Relaxed structures from a DFT study of the reaction O-H* + ZnEt2 → O-ZnEt* + C2H6 (first ligand exchange) on hydroxylated α-Al2O3(0001), with 15.3 bridging OH per nm²

They can include metastable forms and reference structures, such as a clean host or a free molecule. Learned potentials proposed many of the starting structures, and made any amorphous part.

A slab (Al49C2H25O84Zn), relaxed in r2SCAN+rVV10 with the first 35 atoms held:
161
Lattice="12.5758 0 0 -6.2879 10.891 0 0 0 27.5" pbc="T T F"
Al 0.001 0 6
Al 8.085 1.556 6
Al 3.594 3.112 6
Al -0.897 4.668 6
Al 7.187 6.224 6
Al 2.696 7.78 6
Al -1.796 9.335 6
O 11.002 0.59 6.137
O 1.299 1.069 6.137
O 3.871 1.453 6.137
O 6.511 2.146 6.137
O 9.383 2.625 6.137
O -0.621 3.009 6.137
O 2.019 3.702 6.137
O 4.892 4.181 6.137
O 7.464 4.565 6.137
O -2.472 5.258 6.137
O 0.401 5.737 6.137
O 2.972 6.121 6.137
O 5.612 6.814 6.137
O -4.091 7.293 6.137
O -1.519 7.677 6.137
O 1.121 8.369 6.137
O 3.994 8.848 6.137
O 6.565 9.233 6.137
O -3.37 9.925 6.137
O -0.498 10.404 6.137
O 2.074 10.789 6.137
Al 5.391 1.038 7.002
Al 0.899 2.594 7.002
Al 8.984 4.149 7.002
Al 4.492 5.705 7.002
Al 0.001 7.261 7.002
Al -4.491 8.817 7.002
Al 3.594 10.373 7.002
Al 2.695 0.517 7.281
Al 10.779 2.074 7.281
Al 6.29 3.63 7.28
Al 1.796 5.19 7.28
Al -2.694 6.743 7.28
Al 5.389 8.297 7.281
Al 0.9 9.854 7.282
O 4.271 0.069 8.285
O 6.786 0.56 8.279
O 9.599 0.933 8.279
O -0.216 1.62 8.283
O 2.295 2.115 8.284
O 5.104 2.489 8.282
O 7.87 3.175 8.282
O 10.385 3.667 8.28
O 0.614 4.041 8.28
O 3.378 4.731 8.277
O 5.893 5.224 8.277
O 8.703 5.598 8.279
O -1.118 6.291 8.275
O 1.4 6.784 8.275
O 4.212 7.157 8.275
O 6.973 7.842 8.281
O -3.094 8.34 8.277
O -0.288 8.716 8.275
O 2.481 9.403 8.278
O 4.993 9.893 8.277
O -4.776 10.269 8.281
Al 3.593 3.115 9.144
Al -0.899 4.672 9.148
Al 6.285 10.887 9.149
Al 8.087 1.551 9.153
Al 7.194 6.218 9.151
Al 2.699 7.783 9.164
Al -1.797 9.334 9.154
Al 5.385 1.04 9.614
Al 0.894 2.593 9.608
Al 8.986 4.144 9.614
Al 4.499 5.71 9.601
Al -0.002 7.272 9.609
Al -4.494 8.81 9.612
Al 3.586 10.365 9.615
O 0.202 5.622 10.437
O 2.986 6.348 10.436
O 1.305 8.271 10.447
O 8.357 0.123 10.462
O 11.183 0.469 10.471
O 1.102 0.964 10.477
O 3.854 1.686 10.474
O 6.691 2.036 10.469
O 9.201 2.517 10.473
O -0.612 3.214 10.483
O 2.196 3.607 10.479
O 4.707 4.078 10.466
O 7.468 4.783 10.464
O -2.281 5.132 10.47
O 5.806 6.692 10.463
O 8.309 7.182 10.468
O -1.523 7.904 10.459
O 3.803 8.74 10.471
O 6.557 9.443 10.462
O -3.192 9.812 10.469
O -0.694 10.304 10.47
Al 1.795 5.261 11.339
Al 2.682 0.514 11.373
Al 10.782 2.061 11.4
Al 6.296 3.628 11.39
Al -2.673 6.734 11.387
Al 5.375 8.27 11.388
Al 0.899 9.853 11.386
Al 8.062 1.573 11.726
Al 3.584 3.15 11.705
Al -0.897 4.666 11.722
Al 7.181 6.237 11.721
Al -1.822 9.366 11.733
Al 6.244 10.858 11.717
Al 2.637 7.778 11.769
O 4.037 0.015 12.621
O 6.927 0.451 12.601
O 9.602 1.097 12.571
O 2.376 2.071 12.618
O 5.099 2.654 12.572
O 7.661 3.095 12.63
O -2.004 3.538 12.625
O 0.666 4.29 12.638
O 3.195 4.664 12.637
O 6.048 5.107 12.606
H 3.937 5.298 12.644
O 8.725 5.76 12.568
O -1.281 6.202 12.607
O 1.537 6.647 12.562
H -0.501 6.79 12.6
O 4.217 7.296 12.557
O 6.769 7.751 12.627
O -2.929 8.217 12.621
H 7.523 8.363 12.642
O -0.279 8.896 12.556
O 2.262 9.327 12.632
O 5.125 9.739 12.607
O -4.769 10.445 12.556
H 4.798 0.62 12.653
O -0.454 1.457 12.672
H 1.074 3.414 12.694
H 8.409 3.715 12.655
H 3.021 9.932 12.651
H 0.39 1.91 12.759
H 7.29 0.159 13.44
H 6.427 4.83 13.444
H -2.516 7.926 13.437
H 5.493 9.464 13.45
H 9.77 1.339 13.481
H 2.739 1.791 13.464
H 5.265 2.915 13.477
H -1.62 3.288 13.469
H 8.887 6.014 13.476
H 4.377 7.509 13.476
H -0.046 9.014 13.475
H -4.563 10.578 13.48
Zn 1.661 5.602 14.086
H 0.825 2.977 15.334
H -0.437 4.12 15.752
C 1.576 4.956 15.902
C 0.576 3.798 16.013
H 2.572 4.621 16.212
H 1.299 5.756 16.595
H 0.53 3.378 17.024

A slab (Al49C2H25O84Zn), relaxed in r2SCAN+rVV10 with the first 35 atoms held:
161
Lattice="12.5758 0 0 -6.2879 10.891 0 0 0 27.5" pbc="T T F"
Al 0.001 0 6
Al 8.085 1.556 6
Al 3.594 3.112 6
Al -0.897 4.668 6
Al 7.187 6.224 6
Al 2.696 7.78 6
Al -1.796 9.335 6
O 11.002 0.59 6.137
O 1.299 1.069 6.137
O 3.871 1.453 6.137
O 6.511 2.146 6.137
O 9.383 2.625 6.137
O -0.621 3.009 6.137
O 2.019 3.702 6.137
O 4.892 4.181 6.137
O 7.464 4.565 6.137
O -2.472 5.258 6.137
O 0.401 5.737 6.137
O 2.972 6.121 6.137
O 5.612 6.814 6.137
O -4.091 7.293 6.137
O -1.519 7.677 6.137
O 1.121 8.369 6.137
O 3.994 8.848 6.137
O 6.565 9.233 6.137
O -3.37 9.925 6.137
O -0.498 10.404 6.137
O 2.074 10.788 6.137
Al 5.39 1.038 7.002
Al 0.899 2.594 7.002
Al 8.984 4.149 7.002
Al 4.492 5.705 7.002
Al 0.001 7.261 7.002
Al -4.49 8.817 7.002
Al 3.594 10.373 7.002
Al 2.695 0.517 7.281
Al 10.779 2.074 7.282
Al 6.291 3.63 7.28
Al 1.796 5.19 7.28
Al -2.693 6.743 7.28
Al 5.389 8.298 7.281
Al 0.899 9.853 7.282
O 4.271 0.069 8.285
O 6.786 0.56 8.279
O 9.599 0.933 8.279
O -0.216 1.62 8.283
O 2.295 2.115 8.284
O 5.104 2.489 8.281
O 7.87 3.175 8.282
O 10.386 3.667 8.281
O 0.613 4.041 8.28
O 3.377 4.731 8.276
O 5.893 5.224 8.277
O 8.703 5.598 8.279
O -1.118 6.291 8.276
O 1.399 6.784 8.276
O 4.212 7.157 8.275
O 6.973 7.842 8.281
O -3.094 8.34 8.277
O -0.287 8.716 8.275
O 2.481 9.403 8.278
O 4.992 9.893 8.277
O -4.777 10.269 8.281
Al 3.593 3.115 9.142
Al 6.285 10.886 9.149
Al 8.087 1.552 9.153
Al -0.899 4.672 9.15
Al 7.194 6.218 9.151
Al 2.699 7.784 9.164
Al -1.797 9.334 9.154
Al 5.385 1.04 9.613
Al 0.894 2.593 9.608
Al 8.987 4.144 9.615
Al 4.499 5.71 9.6
Al -0.002 7.272 9.609
Al -4.494 8.809 9.612
Al 3.586 10.365 9.616
O 0.202 5.621 10.439
O 2.985 6.348 10.435
O 1.304 8.271 10.448
O 8.357 0.124 10.462
O 11.183 0.469 10.471
O 1.102 0.963 10.476
O 3.854 1.684 10.472
O 6.69 2.036 10.469
O 9.201 2.517 10.473
O -0.609 3.214 10.487
O 2.195 3.606 10.479
O 4.708 4.077 10.462
O 7.468 4.783 10.464
O -2.28 5.132 10.471
O 5.805 6.692 10.463
O 8.309 7.182 10.469
O -1.522 7.904 10.459
O 3.801 8.74 10.471
O 6.557 9.443 10.462
O -3.192 9.812 10.469
O -0.694 10.305 10.469
Al 1.795 5.262 11.338
Al 2.682 0.513 11.372
Al 10.782 2.061 11.4
Al 6.296 3.627 11.391
Al -2.67 6.734 11.389
Al 5.374 8.269 11.388
Al 0.898 9.853 11.387
Al 8.062 1.573 11.726
Al 3.585 3.146 11.7
Al -0.893 4.667 11.729
Al 7.181 6.237 11.722
Al -1.823 9.366 11.732
Al 6.243 10.858 11.717
Al 2.633 7.778 11.77
O 4.036 0.015 12.621
O 6.927 0.452 12.601
O 9.602 1.097 12.57
O 2.378 2.07 12.617
O 5.097 2.656 12.575
O 7.662 3.096 12.629
O -2.006 3.538 12.623
O 3.206 4.669 12.622
O 6.047 5.108 12.606
H 3.957 5.293 12.624
O 8.725 5.76 12.569
O -1.281 6.202 12.608
O 1.533 6.644 12.563
H -0.496 6.783 12.611
O 4.214 7.297 12.558
O 6.767 7.751 12.627
O -2.929 8.217 12.621
H 7.521 8.364 12.642
O -0.281 8.898 12.557
O 2.261 9.327 12.633
O 5.124 9.739 12.607
O -4.769 10.444 12.555
H 4.797 0.621 12.654
O -0.453 1.457 12.672
H 1.077 3.416 12.704
H 8.409 3.717 12.654
O 0.672 4.293 12.655
H 3.021 9.931 12.65
H 0.391 1.91 12.753
H 7.288 0.165 13.442
H 6.422 4.829 13.444
H -2.512 7.926 13.436
H 5.492 9.465 13.45
H 9.767 1.339 13.481
H 2.748 1.785 13.458
H 5.244 2.929 13.481
H -1.631 3.288 13.471
H 8.885 6.017 13.477
H 4.376 7.51 13.477
H -0.056 9.038 13.475
H -4.562 10.578 13.478
Zn 1.766 5.598 14.08
H 3.249 3.251 15.338
H 4.231 4.67 15.651
C 2.086 5.017 15.894
C 3.336 4.134 15.981
H 1.213 4.46 16.251
H 2.189 5.871 16.571
H 3.528 3.774 16.997

A slab (Al49C2H25O84Zn), relaxed in r2SCAN+rVV10 with the first 35 atoms held:
161
Lattice="12.5758 0 0 -6.2879 10.891 0 0 0 27.5" pbc="T T F"
Al 0.001 0 6
Al 8.085 1.556 6
Al 3.594 3.112 6
Al -0.897 4.668 6
Al 7.187 6.224 6
Al 2.696 7.78 6
Al -1.796 9.335 6
O 11.002 0.59 6.137
O 1.299 1.069 6.137
O 3.871 1.453 6.137
O 6.511 2.146 6.137
O 9.383 2.625 6.137
O -0.621 3.009 6.137
O 2.019 3.702 6.137
O 4.892 4.181 6.137
O 7.464 4.565 6.137
O -2.472 5.258 6.137
O 0.401 5.737 6.137
O 2.972 6.121 6.137
O 5.612 6.814 6.137
O -4.091 7.293 6.137
O -1.519 7.677 6.137
O 1.121 8.369 6.137
O 3.994 8.848 6.137
O 6.565 9.233 6.137
O -3.37 9.925 6.137
O -0.498 10.404 6.137
O 2.074 10.789 6.137
Al 5.391 1.038 7.002
Al 0.899 2.594 7.002
Al 8.984 4.149 7.002
Al 4.492 5.705 7.002
Al 0.001 7.261 7.002
Al -4.491 8.817 7.002
Al 3.594 10.373 7.002
Al 2.695 0.517 7.281
Al 10.779 2.074 7.281
Al 6.29 3.63 7.28
Al 1.796 5.19 7.28
Al -2.693 6.743 7.28
Al 5.39 8.298 7.281
Al 0.9 9.854 7.282
O 4.272 0.069 8.284
O 6.786 0.56 8.279
O 9.599 0.933 8.279
O -0.216 1.62 8.283
O 2.295 2.115 8.284
O 5.104 2.489 8.281
O 7.87 3.175 8.281
O 10.386 3.667 8.281
O 0.613 4.041 8.28
O 3.378 4.731 8.276
O 5.893 5.224 8.277
O 8.703 5.598 8.279
O -1.117 6.291 8.275
O 1.4 6.784 8.276
O 4.212 7.157 8.275
O 6.973 7.842 8.281
O -3.094 8.34 8.277
O -0.287 8.716 8.275
O 2.481 9.403 8.278
O 4.993 9.893 8.277
O -4.776 10.269 8.281
Al 3.593 3.116 9.142
Al -0.899 4.672 9.149
Al 6.285 10.886 9.149
Al 8.087 1.552 9.152
Al 7.194 6.218 9.151
Al 2.699 7.783 9.164
Al -1.797 9.334 9.154
Al 5.385 1.04 9.613
Al 0.895 2.593 9.608
Al 8.987 4.144 9.614
Al 4.499 5.71 9.6
Al -0.002 7.272 9.609
Al -4.494 8.81 9.612
Al 3.586 10.364 9.615
O 0.203 5.621 10.439
O 2.986 6.348 10.436
O 1.304 8.27 10.449
O 8.357 0.123 10.462
O 11.183 0.469 10.471
O 1.102 0.963 10.476
O 3.854 1.685 10.473
O 6.691 2.036 10.468
O 9.201 2.517 10.472
O -0.61 3.214 10.485
O 2.196 3.608 10.478
O 4.708 4.078 10.463
O 7.468 4.783 10.463
O -2.28 5.132 10.47
O 5.806 6.692 10.463
O 8.309 7.182 10.468
O -1.522 7.904 10.459
O 3.802 8.739 10.472
O 6.557 9.443 10.463
O -3.192 9.813 10.469
O -0.694 10.305 10.469
Al 1.795 5.261 11.339
Al 2.682 0.514 11.376
Al 10.782 2.061 11.399
Al 6.297 3.628 11.388
Al -2.671 6.734 11.389
Al 5.375 8.269 11.388
Al 0.898 9.853 11.387
Al 8.063 1.573 11.725
Al 3.585 3.147 11.701
Al -0.894 4.666 11.726
Al 7.181 6.237 11.721
Al -1.823 9.367 11.732
Al 6.244 10.858 11.717
Al 2.635 7.778 11.77
O 4.036 0.014 12.621
O 6.928 0.451 12.602
O 9.602 1.096 12.57
O 2.373 2.072 12.61
O 5.1 2.652 12.57
O 7.662 3.095 12.629
O -2.007 3.538 12.622
O 0.669 4.289 12.648
O 3.203 4.665 12.631
O 6.048 5.107 12.605
H 3.948 5.295 12.633
O 8.725 5.76 12.568
O -1.281 6.201 12.608
O 1.536 6.645 12.565
H -0.499 6.787 12.608
O 4.216 7.296 12.557
O 6.768 7.751 12.627
O -2.929 8.217 12.62
H 7.521 8.365 12.643
O -0.281 8.897 12.557
O 2.261 9.326 12.633
O 5.124 9.739 12.607
H 3.022 9.931 12.65
O -4.77 10.444 12.557
H 4.794 0.623 12.655
O -0.454 1.458 12.672
H 0.391 1.913 12.747
H 1.081 3.414 12.694
H 8.409 3.716 12.653
H 7.293 0.162 13.441
H 6.428 4.828 13.441
H -2.514 7.927 13.437
H 5.492 9.465 13.45
H 9.768 1.339 13.48
H 2.715 1.817 13.473
H 5.264 2.91 13.477
H -1.629 3.287 13.468
H 8.885 6.018 13.476
H 4.379 7.506 13.476
H -0.059 9.043 13.475
H -4.564 10.587 13.48
Zn 1.72 5.601 14.085
H 1.443 2.849 15.365
H 3.159 3.247 15.361
C 2.213 3.434 15.88
C 1.87 4.928 15.887
H 0.932 5.091 16.427
H 2.633 5.481 16.444
H 2.311 3.018 16.888
